Relaxed structures from a DFT study of one NH3 molecule in phosphosilicate glass with one P to eight Si (modelled as Si32P4O74)

They can include metastable forms, forms that only their symmetry keeps from distorting, and reference structures, such as a clean host or a free molecule. Many lattices were held, and may come from another functional. Learned potentials proposed many of the starting structures, and made any amorphous part.

A cell of the film with one added NH3 (3 H, 1 N, 74 O, 4 P and 32 Si atoms), relaxed in r2SCAN+rVV10:
114
Lattice="12.1253 0.0608 -0.2685 0.059 11.2453 0.1404 -0.2671 0.1407 11.6367" pbc="T T T"
O 11.394 3.664 0.094
O 3.131 10.521 0.149
Si 11.205 7.366 0.29
Si 6.413 7.939 0.286
O 5.034 8.784 0.284
Si 9.064 9.611 0.271
O 7.15 2.088 0.535
O 7.628 8.95 0.62
O 5.49 0.089 0.691
Si 3.506 3.146 0.817
Si 4.474 10.137 0.945
O 0.928 0.137 1.238
H 0.112 9.498 1.319
O 6.238 6.745 1.353
N 12.02 8.677 1.513
O 2.681 2.031 1.634
O 9.599 10.336 1.608
O 10.764 6.504 1.708
O 4.288 4.062 1.892
Si 7.585 2.337 2.085
H 0.767 8.185 2.121
O 8.45 3.695 2.338
H 11.425 8.915 2.318
Si 1.541 1.156 2.351
O 4.21 9.881 2.507
O 1.549 6.506 2.57
O 8.503 1.163 2.68
O 6.207 2.556 2.941
Si 5.958 6.722 2.943
O 0.33 2.017 2.961
Si 9.144 10.914 3.045
Si 5.224 3.823 3.175
P 10.437 6.816 3.184
O 6.044 5.194 3.442
O 4.545 7.421 3.388
O 10.08 8.19 3.517
O 2.253 0.368 3.553
O 9.374 5.794 3.623
O 7.145 7.569 3.623
Si 9.162 4.174 3.703
O 7.914 10.119 3.694
O 10.631 3.55 3.848
O 1.045 4.345 3.822
P 1.087 5.888 3.802
Si 4.326 8.978 3.841
O 11.757 6.379 4.002
O 10.445 10.911 4
Si 0.044 3.071 4.126
O 4.315 3.568 4.486
Si 7.188 8.939 4.479
O 2.991 9.283 4.707
O 5.635 9.391 4.716
O 8.283 3.857 5.019
O 1.995 6.317 5.016
Si 2.238 10.698 5.015
O 0.694 10.437 5.377
Si 11.234 10.686 5.389
O 0.426 2.486 5.573
O 7.949 8.617 5.848
O 2.951 0.219 6.065
O 10.87 0.765 6.131
Si 4.519 3.858 6.06
O 10.785 9.411 6.266
O 6.043 4.247 6.402
Si 7.655 4.437 6.407
O 3.601 5.154 6.493
P 2.152 5.744 6.501
O 8.086 5.993 6.5
Si 11.722 2.049 6.608
O 3.985 2.567 6.83
O 1.069 4.857 6.889
Si 8.066 7.521 7.021
Si 3.791 1.005 7.183
O 10.716 3.149 7.219
O 2.29 7.064 7.312
O 5.232 0.337 7.411
O 8.21 3.609 7.685
Si 10.496 9.069 7.819
O 6.759 7.692 7.918
O 9.383 7.899 7.87
O 0.601 1.506 8.027
Si 9.6 3.169 8.395
O 7.697 11.368 8.383
O 3.036 0.942 8.614
O 11.796 8.515 8.582
O 10.1 10.424 8.6
O 4.367 7.649 8.721
Si 2.843 7.253 8.861
Si 6.168 11.27 8.868
Si 8.989 0.183 9.127
O 9.51 1.717 9.115
Si 1.762 1.808 9.09
Si 5.828 8.164 9.11
O 2.1 3.373 9.161
O 5.841 9.764 9.359
O 9.972 4.298 9.501
O 2.623 5.862 9.618
O 2.093 8.441 9.626
O 5.874 1.099 9.927
Si 1.764 4.607 10.141
O 0.179 4.954 10.099
Si 0.583 8.642 10.16
O 6.337 7.437 10.461
O 1.333 1.338 10.567
P 10.961 4.761 10.639
O 0.467 10.136 10.792
O 8.696 10.894 10.76
O 10.419 6.161 10.988
O 0.222 7.593 11.32
O 9.798 8.579 11.435
Si 5.583 1.542 11.454
O 4.318 2.561 11.475
O 2.254 4.241 11.627
Si 1.375 11.224 11.559

A cell of the film with one added NH3 (3 H, 1 N, 74 O, 4 P and 32 Si atoms), relaxed in r2SCAN+rVV10:
114
Lattice="12.1253 0.0608 -0.2685 0.059 11.2453 0.1404 -0.2671 0.1407 11.6367" pbc="T T T"
O 10.083 8.486 -0.067
O 11.452 3.781 -0.02
O 2.448 4.102 0.022
Si 11.053 7.224 0.107
H 9.43 1.282 0.252
H 9.764 2.896 0.283
Si 6.404 7.959 0.316
O 3.043 10.443 0.3
O 5.009 8.767 0.358
Si 9.051 9.665 0.361
O 7.082 2.114 0.456
O 5.44 0.091 0.581
O 7.623 8.974 0.644
Si 3.458 3.145 0.838
N 9.498 2.097 0.862
Si 4.462 10.142 0.994
O 0.812 0.184 1.254
H 10.326 1.96 1.447
O 6.295 6.739 1.357
O 10.943 6.588 1.607
O 2.626 2.038 1.663
O 9.529 10.482 1.65
Si 7.844 2.355 1.929
O 4.29 4.039 1.882
Si 1.472 1.17 2.365
O 8.498 3.829 2.366
O 1.687 6.43 2.504
O 4.346 9.966 2.586
O 6.368 2.609 2.778
O 8.415 1.171 2.925
Si 5.961 6.698 2.942
O 0.27 2.078 2.952
Si 5.316 3.757 3.103
P 10.572 6.936 3.089
Si 9.084 10.929 3.15
O 4.559 7.443 3.336
O 10.211 8.318 3.324
O 6.011 5.184 3.446
O 9.498 5.921 3.529
O 2.165 0.358 3.56
Si 9.205 4.313 3.709
O 7.151 7.498 3.676
O 7.873 10.036 3.685
P 1.184 5.908 3.753
O 10.659 3.642 3.904
O 1.082 4.362 3.885
O 11.858 6.476 3.907
Si 4.364 8.976 3.863
O 10.376 10.874 4.112
Si 0.056 3.111 4.166
O 4.412 3.428 4.421
Si 7.191 8.872 4.519
O 3.002 9.267 4.684
O 5.644 9.299 4.819
O 8.331 4.045 5.033
O 2.032 6.362 5.007
Si 2.209 10.651 4.997
O 0.683 10.32 5.37
Si 11.239 10.573 5.431
O 0.439 2.41 5.563
O 8.035 8.575 5.847
Si 4.518 3.789 5.984
O 2.905 0.176 6.059
O 10.941 0.636 6.213
O 10.83 9.292 6.336
O 6.028 4.163 6.394
Si 7.615 4.45 6.424
O 3.628 5.12 6.395
P 2.189 5.724 6.461
Si 11.75 1.966 6.6
O 7.939 6.006 6.676
O 3.908 2.547 6.787
O 1.106 4.83 6.84
Si 3.759 0.983 7.15
O 10.681 3.06 7.111
Si 8.017 7.555 7.089
O 2.321 7.012 7.332
O 5.221 0.348 7.369
O 8.19 3.554 7.655
O 6.714 7.926 7.925
Si 10.48 8.997 7.883
O 9.342 7.855 7.956
O 0.59 1.52 8.083
Si 9.59 3.085 8.292
O 7.658 11.321 8.421
O 3.033 0.905 8.6
O 10.072 10.375 8.615
O 11.713 8.41 8.736
O 4.332 7.724 8.752
Si 2.843 7.218 8.885
Si 6.108 11.324 8.869
O 9.499 1.678 9.096
Si 1.779 1.769 9.126
Si 5.774 8.275 9.149
O 2.108 3.338 9.191
Si 9.024 11.385 9.269
O 10.056 4.23 9.357
O 5.721 9.863 9.45
O 2.737 5.801 9.623
O 2.026 8.318 9.714
O 5.819 1.21 9.862
O 0.238 5.062 10.002
Si 1.818 4.594 10.14
Si 0.548 8.632 10.263
P 11.012 4.779 10.447
O 6.329 7.511 10.464
O 1.372 1.299 10.608
O 10.323 6.154 10.745
O 0.448 10.155 10.772
O 8.734 10.911 10.799
Si 5.516 1.588 11.415
O 4.212 2.559 11.441
O 0.149 7.698 11.539
Si 1.324 11.199 11.63

A cell of the film with one added NH3 (3 H, 1 N, 74 O, 4 P and 32 Si atoms), relaxed in r2SCAN+rVV10:
114
Lattice="12.1253 0.0608 -0.2685 0.059 11.2453 0.1404 -0.2671 0.1407 11.6367" pbc="T T T"
Si 5.79 1.301 -0.081
O 2.555 4.09 0.074
Si 11.024 7.26 0.064
O 3.056 10.487 0.1
O 5.001 8.789 0.218
Si 6.403 7.992 0.311
Si 9.044 9.698 0.286
O 7.117 1.952 0.625
O 7.584 9.062 0.59
O 5.362 0.041 0.819
Si 3.532 3.104 0.871
Si 4.353 10.072 0.943
O 0.913 0.14 1.26
O 6.279 6.853 1.438
O 10.979 6.713 1.598
O 9.594 10.388 1.623
O 2.73 1.987 1.699
O 4.368 4.031 1.886
Si 7.592 2.279 2.156
O 8.466 3.656 2.227
Si 1.546 1.127 2.382
O 4.031 9.726 2.469
O 1.673 6.447 2.611
O 8.54 1.153 2.782
O 0.372 2.063 2.951
O 6.24 2.541 3.032
Si 5.996 6.729 3.024
P 10.523 6.91 3.075
Si 9.198 10.894 3.103
Si 5.252 3.817 3.203
O 9.433 5.834 3.312
O 6.094 5.179 3.435
O 10.107 8.248 3.443
O 4.568 7.369 3.493
O 2.217 0.322 3.596
Si 9.2 4.229 3.556
O 10.66 3.611 3.741
O 7.971 10.091 3.748
P 1.139 5.893 3.835
O 7.163 7.553 3.763
O 11.772 6.403 3.925
Si 4.285 8.937 3.852
O 1.08 4.349 3.952
Si 0.05 3.076 4.146
O 10.487 10.902 4.065
O 4.269 3.589 4.463
Si 7.162 8.975 4.535
O 5.614 9.475 4.623
O 3.009 9.248 4.786
O 8.297 3.934 4.857
O 1.949 6.362 5.113
Si 2.239 10.655 5.061
O 0.72 10.326 5.442
Si 11.267 10.58 5.442
O 0.323 2.415 5.577
Si 4.511 3.857 6.037
O 7.79 8.715 5.993
O 2.946 0.215 6.092
Si 7.656 4.476 6.249
O 10.94 0.592 6.267
O 6.04 4.292 6.269
O 8.076 6.038 6.293
O 10.794 9.268 6.272
O 3.575 5.12 6.522
Si 11.6 2.021 6.626
P 2.136 5.736 6.571
O 4.073 2.538 6.825
O 10.443 3.038 7.017
O 1.053 4.855 6.972
Si 8.005 7.475 7.007
Si 3.769 1 7.221
O 2.319 7.03 7.422
O 5.164 0.259 7.531
O 8.152 3.692 7.56
Si 10.446 8.96 7.82
O 9.339 7.783 7.858
O 6.732 7.418 7.981
O 0.493 1.707 8.111
O 7.643 0.364 8.281
Si 9.49 3.197 8.393
O 2.946 1.005 8.609
O 9.959 10.296 8.56
O 11.704 8.431 8.683
O 4.354 7.869 8.797
Si 6.215 11.257 8.911
O 9.729 1.665 9.015
O 10.438 4.431 9.022
Si 2.891 7.277 8.951
Si 9.041 0.213 9.093
Si 1.701 1.891 9.13
Si 5.895 8.115 9.142
O 2.128 3.439 9.227
O 6.159 9.697 9.323
O 2.895 5.866 9.722
O 2.01 8.349 9.746
O 5.841 0.986 10.038
H 7.51 2.862 10
N 8.321 3.481 10.02
H 7.966 4.438 10.082
Si 1.926 4.679 10.218
O 0.397 5.259 10.208
Si 0.513 8.692 10.22
P 11.1 4.807 10.36
O 6.345 7.396 10.525
O 1.322 1.4 10.617
O 0.413 10.235 10.686
O 10.338 6.132 10.764
O 8.755 10.963 10.755
H 8.841 3.28 10.881
O 11.079 3.781 11.401
O 4.318 2.522 11.497
O 0.102 7.806 11.522
O 9.718 8.595 11.466
Si 1.31 11.252 11.562

A cell of the film with one added NH3 (3 H, 1 N, 74 O, 4 P and 32 Si atoms), relaxed in r2SCAN+rVV10:
114
Lattice="12.1253 0.0608 -0.2685 0.059 11.2453 0.1404 -0.2671 0.1407 11.6367" pbc="T T T"
O 11.167 3.574 0.032
Si 11.022 7.228 0.068
O 3.081 10.433 0.078
O 2.466 4.023 0.15
Si 6.458 7.975 0.286
O 5.043 8.753 0.273
Si 9.078 9.687 0.293
O 5.411 0.071 0.638
O 7.115 2.048 0.597
O 7.631 9.038 0.611
Si 3.551 3.098 0.907
Si 4.419 10.098 0.901
O 0.978 0.091 1.315
O 6.367 6.778 1.351
O 11.025 6.783 1.628
O 9.631 10.397 1.614
O 2.847 1.87 1.673
O 4.315 4.02 1.972
Si 7.575 2.345 2.139
O 8.475 3.698 2.269
Si 1.634 1.1 2.406
O 4.141 9.862 2.462
O 1.692 6.589 2.62
O 8.515 1.183 2.725
O 0.491 2.11 2.901
Si 6.037 6.716 2.936
O 6.236 2.577 3.046
P 10.554 6.958 3.1
Si 9.162 10.932 3.065
Si 5.232 3.843 3.297
O 9.481 5.866 3.315
O 4.605 7.404 3.319
O 6.129 5.192 3.402
Si 9.277 4.258 3.549
O 10.123 8.287 3.484
O 2.254 0.342 3.676
O 10.743 3.63 3.688
O 7.19 7.56 3.679
O 7.918 10.118 3.664
P 1.175 5.977 3.823
Si 4.321 8.942 3.779
O 1.136 4.428 3.872
O 11.803 6.449 3.942
Si 0.145 3.132 4.076
O 10.416 10.944 4.069
Si 7.178 8.966 4.472
O 4.309 3.711 4.591
O 5.619 9.413 4.643
O 3.003 9.181 4.679
O 8.482 3.999 4.925
Si 2.214 10.552 5.045
O 1.958 6.409 5.122
O 0.67 10.217 5.32
Si 11.249 10.582 5.395
O 0.442 2.464 5.509
O 7.885 8.71 5.891
O 6.147 4.26 6.135
O 11.038 0.645 6.192
Si 4.553 3.854 6.251
Si 7.721 4.505 6.258
O 10.748 9.331 6.292
O 2.904 11.218 6.347
O 3.568 5.185 6.541
O 8.102 6.066 6.459
Si 11.772 2.026 6.554
O 3.843 2.414 6.577
P 2.125 5.74 6.56
O 1.051 4.825 6.92
O 10.658 3.083 7.046
Si 7.99 7.571 7.023
Si 3.716 0.932 7.153
O 5.199 0.356 7.42
O 2.22 7.022 7.454
O 8.193 3.643 7.568
Si 10.438 9.055 7.85
O 6.635 7.654 7.88
O 9.258 7.952 7.948
O 0.615 1.654 8.059
Si 9.576 3.136 8.235
N 4.926 3.947 8.274
O 7.662 11.325 8.389
H 5.246 4.878 8.546
O 3.04 0.984 8.637
H 5.657 3.29 8.556
O 10.093 10.443 8.59
O 11.693 8.458 8.671
H 4.088 3.733 8.823
O 4.316 7.599 8.87
Si 6.129 11.268 8.87
O 9.455 1.731 9.024
Si 2.78 7.224 8.986
Si 8.968 0.19 9.105
Si 5.789 8.163 9.129
Si 1.764 1.821 9.151
O 2.149 3.384 9.296
O 10.024 4.265 9.317
O 5.776 9.766 9.354
O 2.006 8.408 9.73
O 2.603 5.849 9.801
O 5.88 1.128 9.922
O 0.164 4.931 10.222
Si 0.497 8.672 10.224
Si 1.753 4.582 10.305
O 6.414 7.478 10.456
O 1.308 1.317 10.608
P 10.872 4.654 10.559
O 0.373 10.173 10.795
O 8.728 10.945 10.761
O 10.249 6.063 10.873
O 0.105 7.667 11.441
O 9.775 8.61 11.446
Si 5.565 1.538 11.468
O 4.339 2.614 11.459
Si 1.328 11.19 11.605

A cell of the film with one added NH3 (3 H, 1 N, 74 O, 4 P and 32 Si atoms), relaxed in r2SCAN+rVV10:
114
Lattice="12.1253 0.0608 -0.2685 0.059 11.2453 0.1404 -0.2671 0.1407 11.6367" pbc="T T T"
O 11.366 3.714 0.082
O 3.106 10.554 0.127
Si 11.183 7.414 0.28
Si 6.387 7.977 0.289
O 5.009 8.822 0.27
Si 9.041 9.657 0.259
O 7.129 2.096 0.529
O 7.602 8.996 0.594
O 5.449 0.12 0.72
Si 3.488 3.17 0.813
Si 4.435 10.163 0.941
O 0.906 0.166 1.222
H 0.087 9.55 1.331
O 6.226 6.807 1.382
N 11.996 8.722 1.51
O 2.672 2.046 1.63
O 9.571 10.368 1.606
O 10.749 6.547 1.696
O 4.265 4.089 1.889
Si 7.563 2.359 2.077
H 0.744 8.23 2.115
Si 1.52 1.18 2.339
O 8.43 3.718 2.317
H 11.401 8.948 2.318
O 4.143 9.886 2.494
O 1.533 6.551 2.57
O 8.478 1.19 2.684
O 0.313 2.052 2.937
O 6.186 2.587 2.931
Si 5.941 6.758 2.969
Si 9.126 10.943 3.046
Si 5.204 3.852 3.171
P 10.417 6.847 3.173
O 6.026 5.222 3.439
O 4.523 7.448 3.416
O 2.216 0.387 3.547
O 10.06 8.219 3.517
O 9.351 5.822 3.596
Si 9.145 4.201 3.679
O 7.121 7.595 3.671
O 7.909 10.142 3.712
O 10.617 3.585 3.823
O 1.031 4.377 3.802
P 1.07 5.921 3.795
Si 4.291 9.01 3.843
O 11.735 6.403 3.991
O 10.437 10.947 3.99
Si 0.028 3.103 4.104
O 4.3 3.594 4.484
Si 7.156 8.982 4.5
O 2.964 9.315 4.721
O 5.603 9.455 4.695
O 8.269 3.878 4.996
O 1.973 6.341 5.016
Si 2.213 10.733 5.02
O 0.673 10.471 5.396
Si 11.211 10.725 5.388
O 0.407 2.514 5.551
O 7.876 8.675 5.895
O 2.933 0.271 6.053
O 10.845 0.805 6.126
Si 4.516 3.889 6.056
O 10.745 9.45 6.258
O 6.037 4.303 6.382
Si 7.652 4.475 6.381
O 3.582 5.173 6.493
P 2.133 5.761 6.499
O 8.108 6.026 6.45
Si 11.703 2.091 6.591
O 4.017 2.59 6.836
O 1.051 4.871 6.883
Si 8.046 7.536 7.022
Si 3.781 1.031 7.183
O 10.702 3.197 7.197
O 2.268 7.078 7.314
O 5.2 0.322 7.422
O 8.199 3.653 7.667
Si 10.466 9.107 7.813
O 6.747 7.607 7.944
O 9.358 7.933 7.869
O 0.583 1.552 8.012
O 7.621 0.196 8.239
Si 9.59 3.216 8.377
O 3.014 0.982 8.606
O 11.771 8.552 8.568
O 10.072 10.462 8.594
O 4.346 7.694 8.713
Si 2.826 7.283 8.859
Si 6.158 11.276 8.868
Si 8.975 0.236 9.12
O 9.51 1.765 9.101
Si 1.74 1.851 9.079
Si 5.824 8.15 9.113
O 2.083 3.414 9.155
O 5.899 9.751 9.338
O 9.96 4.349 9.479
O 2.618 5.897 9.632
O 2.069 8.473 9.613
O 5.832 1.082 9.94
Si 1.749 4.643 10.142
O 0.167 5.003 10.096
Si 0.559 8.681 10.144
O 6.295 7.433 10.482
O 1.308 1.38 10.556
P 10.941 4.811 10.625
O 0.442 10.179 10.764
O 8.684 10.948 10.755
O 10.399 6.211 10.972
O 0.202 7.641 11.314
O 9.776 8.625 11.423
Si 5.554 1.555 11.46
O 4.301 2.589 11.469
Si 1.351 11.261 11.539
O 2.23 4.262 11.628

A cell of the film with one added NH3 (3 H, 1 N, 74 O, 4 P and 32 Si atoms), relaxed in r2SCAN+rVV10:
114
Lattice="12.1253 0.0608 -0.2685 0.059 11.2453 0.1404 -0.2671 0.1407 11.6367" pbc="T T T"
O 11.267 3.514 -0.048
Si 11.15 7.105 0.029
O 10.262 8.409 0.007
O 7.875 8.74 -0.037
O 3.413 10.539 0.113
H 11.56 10.445 0.278
Si 6.56 7.954 0.38
Si 9.215 9.659 0.407
O 7.221 2.197 0.511
Si 3.576 3.214 0.816
O 5.363 8.95 0.753
O 5.572 0.302 0.947
H 10.69 0.336 0.996
N 10.847 10.573 0.994
Si 4.634 10.289 1.153
O 1.263 0.081 1.314
O 11.206 6.483 1.548
O 6.694 6.921 1.61
O 2.85 2.103 1.739
O 4.353 4.236 1.799
O 8.609 10.036 1.904
H 11.214 10.171 1.862
Si 7.598 2.423 2.087
O 8.567 3.717 2.292
Si 1.713 1.187 2.413
O 1.847 6.342 2.476
O 4.167 10.113 2.676
O 8.358 1.175 2.764
O 0.385 1.993 2.874
O 6.228 2.747 2.908
P 10.763 6.867 2.99
Si 5.224 3.996 3.134
Si 6.099 6.893 3.104
O 10.455 8.27 3.205
O 4.625 7.574 3.316
Si 8.776 10.877 3.263
O 9.614 5.893 3.372
O 6.039 5.338 3.525
Si 9.301 4.293 3.608
O 2.32 0.509 3.732
P 1.318 5.794 3.704
O 10.729 3.586 3.812
O 1.171 4.252 3.793
O 11.995 6.371 3.873
Si 4.233 9.046 3.892
O 10.263 10.844 3.941
O 7.132 7.713 4.038
Si 0.12 3.024 4.083
O 4.245 3.664 4.381
O 7.747 10.323 4.367
O 2.803 9.218 4.63
O 8.381 4.097 4.917
Si 6.966 9.049 4.945
O 2.188 6.188 4.963
O 5.387 9.433 4.975
Si 2.151 10.657 5.032
O 0.574 10.434 5.231
Si 11.123 10.621 5.297
O 0.457 2.35 5.509
Si 4.506 3.746 5.972
O 10.812 0.694 6.065
O 10.745 9.354 6.235
O 6.042 4.137 6.259
Si 7.631 4.46 6.312
O 2.925 11.227 6.33
O 7.547 8.681 6.391
Si 11.725 1.937 6.535
P 2.16 5.612 6.45
O 4.036 2.361 6.614
O 3.577 4.961 6.594
O 7.925 6.02 6.599
O 1.012 4.769 6.738
O 10.721 3.063 7.094
Si 3.79 0.863 7.168
O 2.245 6.928 7.277
Si 8.018 7.455 7.332
O 5.211 0.197 7.498
O 8.193 3.526 7.512
Si 10.536 9.015 7.807
O 9.512 7.766 7.858
O 0.558 1.388 8.005
Si 9.56 3.044 8.215
O 4.414 7.456 8.509
O 7.62 11.114 8.533
O 3.046 0.939 8.6
O 7.032 7.448 8.584
O 11.88 8.561 8.588
O 10.071 10.328 8.614
Si 2.881 7.114 8.787
O 9.432 1.619 8.953
Si 6.083 11.085 8.99
Si 1.724 1.718 9.066
O 2.004 3.294 9.117
O 9.953 4.175 9.315
Si 5.715 7.979 9.309
Si 9.017 11.324 9.306
O 5.645 9.596 9.45
O 2.624 5.747 9.581
O 2.179 8.298 9.619
O 5.837 0.944 10.042
Si 1.739 4.521 10.116
O 0.145 4.885 10.066
Si 0.686 8.578 10.17
P 10.892 4.592 10.478
O 1.378 1.231 10.564
O 10.281 6.002 10.801
O 5.722 7.266 10.75
O 0.691 10.022 10.909
O 8.848 10.97 10.865
O 0.216 7.513 11.305
Si 5.637 1.601 11.508
O 4.378 2.634 11.455
O 2.206 4.158 11.607
Si 1.619 11.152 11.605

A cell of the film with one added NH3 (3 H, 1 N, 74 O, 4 P and 32 Si atoms), relaxed in r2SCAN+rVV10:
114
Lattice="12.0731 -0.0934 -0.0073 -0.094 11.4388 0.0469 -0.0072 0.0464 11.8446" pbc="T T T"
O 0.289 0.732 0.137
O 2.983 1.04 0.117
Si 4.145 5.926 0.178
O 5.507 1.69 0.31
O 1.336 3.106 0.332
O 9.835 11.134 0.304
Si 8.497 10.245 0.386
Si 7.078 1.438 0.469
O 7.666 4.839 0.465
N 11.954 9.166 0.58
O 7.243 11.252 0.567
Si 1.563 1.54 0.667
Si 1.465 4.642 0.735
H 10.964 8.936 0.663
O 4.156 9.877 0.706
O 9.932 2.796 0.768
P 7 6.092 0.778
O 3.024 5.033 0.917
O 5.479 5.969 1.14
H 0.375 8.506 1.091
H 0.022 10.102 1.146
O 8.625 9.277 1.695
O 7.602 2.188 1.821
O 7.655 6.821 2.015
O 6.088 8.838 2.105
Si 9.119 2.659 2.17
O 0.726 4.803 2.197
Si 4.696 9.62 2.177
O 1.538 1.278 2.261
O 0.801 7.351 2.398
Si 7.557 8.382 2.525
O 9.355 4.031 3.018
O 4.897 11.043 2.951
O 9.664 1.484 3.134
P 0.587 6.079 3.082
O 3.675 8.702 3.059
Si 1.102 0.346 3.486
O 1.76 10.366 3.51
O 11.513 11.305 3.565
O 11.229 5.847 3.693
O 7.793 8.528 4.115
Si 10.25 0.435 4.189
Si 10.291 4.595 4.203
O 1.622 5.811 4.229
Si 2.779 9.368 4.242
O 9.117 10.698 4.566
Si 5.023 11.133 4.567
O 1.534 1.194 4.778
O 11.328 3.486 4.783
O 4.817 1.233 4.977
O 6.502 10.692 4.998
O 1.991 8.268 5.127
Si 7.877 9.835 5.104
O 3.831 10.206 5.182
O 9.368 5.105 5.431
O 3.997 6.643 5.351
Si 2.367 6.713 5.37
O 10.598 1.131 5.613
Si 11.203 2.542 6.113
O 5.087 3.334 6.184
Si 1.669 1.351 6.358
P 4.661 1.85 6.41
O 6.068 5.674 6.643
Si 4.986 6.862 6.635
O 3.134 1.964 6.674
O 5.808 8.232 6.668
O 8.043 9.432 6.671
O 0.553 2.404 6.846
O 7.643 3.624 6.827
O 1.844 6.091 6.77
Si 9.066 4.388 6.862
O 1.387 11.301 7.047
O 10.208 3.276 7.144
Si 6.158 4.145 7.13
O 5.409 1.18 7.465
Si 6.846 8.975 7.68
O 9.072 5.473 8.048
O 4.039 6.856 7.954
Si 2.689 5.976 8.156
O 3.409 10.527 8.156
O 6.077 10.207 8.375
O 3.176 4.47 8.496
P 1.917 10.923 8.493
O 5.768 4.02 8.687
O 7.378 8.005 8.873
O 1.179 9.636 8.892
Si 4.7 10.465 9.167
O 11.374 5.561 9.328
O 1.921 0.63 9.363
O 1.834 6.526 9.378
Si 4.389 4.118 9.533
Si 9.77 5.461 9.51
O 4.83 0.264 10.135
O 4.434 9.136 10.077
O 9.467 4.072 10.249
Si 0.433 6.448 10.16
O 11.439 10.517 10.21
O 4.016 2.766 10.267
O 9.221 6.777 10.293
O 11.982 7.846 10.338
O 10.453 1.616 10.352
Si 8.007 7.84 10.352
Si 0.501 9.446 10.527
O 4.55 5.322 10.609
O 8.393 9.304 10.933
Si 11.072 0.311 11.084
Si 4.298 1.426 11.107
O 7.936 2.064 11.062
Si 9.434 2.691 11.054
O 2.006 9.507 11.206
Si 3.507 8.993 11.39
O 6.947 7.21 11.454
O 0.702 5.663 11.553
O 3.551 7.449 11.853

A cell of the film with one added NH3 (3 H, 1 N, 74 O, 4 P and 32 Si atoms), relaxed in r2SCAN+rVV10:
114
Lattice="12.0731 -0.0934 -0.0073 -0.094 11.4388 0.0469 -0.0072 0.0464 11.8446" pbc="T T T"
O 0.342 0.728 0.017
O 2.997 1.117 0.139
O 3.445 7.443 0.06
Si 4.074 5.974 0.19
O 9.91 11.035 0.336
O 5.561 1.663 0.377
O 1.279 3.122 0.403
O 7.574 4.79 0.449
Si 8.549 10.177 0.403
Si 7.14 1.399 0.477
O 7.311 11.219 0.535
Si 1.543 1.545 0.662
O 9.981 2.836 0.667
Si 1.422 4.663 0.775
P 6.94 6.06 0.767
O 3.936 9.919 0.828
O 2.985 5.042 0.927
O 5.415 5.984 1.131
O 8.596 9.226 1.719
O 7.724 2.126 1.818
O 6.027 8.798 1.916
O 7.597 6.78 2.001
Si 9.23 2.667 2.099
O 1.446 1.21 2.228
O 0.679 4.897 2.219
Si 4.671 9.598 2.215
O 0.721 7.474 2.425
Si 7.464 8.354 2.478
O 9.93 1.536 3.009
O 9.413 4.045 2.958
O 5.002 10.969 3.028
P 0.55 6.191 3.09
O 3.728 8.661 3.164
Si 1.097 0.295 3.483
O 1.859 10.387 3.576
O 11.197 5.923 3.732
O 11.536 11.166 3.681
Si 10.272 0.458 4.141
O 7.625 8.495 4.065
Si 10.304 4.615 4.173
O 1.594 5.896 4.233
Si 2.844 9.378 4.329
H 10.373 8.605 4.387
O 8.985 10.872 4.446
O 1.521 1.266 4.701
Si 5.17 11.044 4.653
O 11.357 3.534 4.771
O 4.96 1.169 5.036
Si 8.071 9.7 5.133
O 6.602 10.563 5.116
O 2.002 8.314 5.22
N 9.846 8.613 5.264
O 3.909 10.19 5.263
O 9.342 5.101 5.393
Si 2.353 6.742 5.4
O 3.981 6.654 5.382
H 9.65 7.64 5.51
O 10.601 1.168 5.571
H 10.462 8.989 5.987
Si 11.225 2.566 6.079
O 5.139 3.328 6.175
Si 1.71 1.409 6.268
P 4.727 1.841 6.422
O 3.18 1.975 6.606
O 6.075 5.697 6.624
Si 4.979 6.875 6.658
O 5.777 8.254 6.733
O 0.579 2.417 6.813
Si 9.08 4.397 6.844
O 1.821 6.097 6.791
O 8.048 9.443 6.778
O 7.655 3.648 6.88
O 1.46 11.329 6.931
O 10.232 3.295 7.117
Si 6.163 4.176 7.138
O 5.407 1.23 7.557
Si 6.829 8.987 7.736
O 9.131 5.521 7.994
O 4.029 6.828 7.978
O 3.474 10.569 8.117
Si 2.662 5.979 8.18
P 1.984 10.947 8.358
O 3.114 4.467 8.55
O 6.073 10.183 8.51
O 5.733 4.098 8.687
O 1.24 9.596 8.67
O 7.358 7.967 8.896
Si 4.683 10.496 9.241
O 1.873 0.559 9.309
O 11.377 5.592 9.336
O 1.806 6.588 9.385
Si 9.773 5.439 9.482
Si 4.37 4.174 9.559
O 9.481 3.997 10.123
O 4.81 0.313 10.174
Si 0.419 6.468 10.194
O 4.255 9.219 10.16
Si 0.576 9.429 10.19
O 11.458 10.415 10.221
O 10.422 1.496 10.317
O 4.083 2.829 10.343
O 9.198 6.711 10.304
Si 7.999 7.796 10.366
O 11.976 7.889 10.383
O 4.478 5.413 10.6
O 8.422 9.248 10.943
O 7.941 2.048 11.043
Si 9.449 2.639 10.978
Si 11.094 0.231 11.088
Si 4.34 1.479 11.173
O 1.814 9.525 11.228
O 6.917 7.172 11.441
Si 3.343 9.044 11.481
O 0.678 5.668 11.563
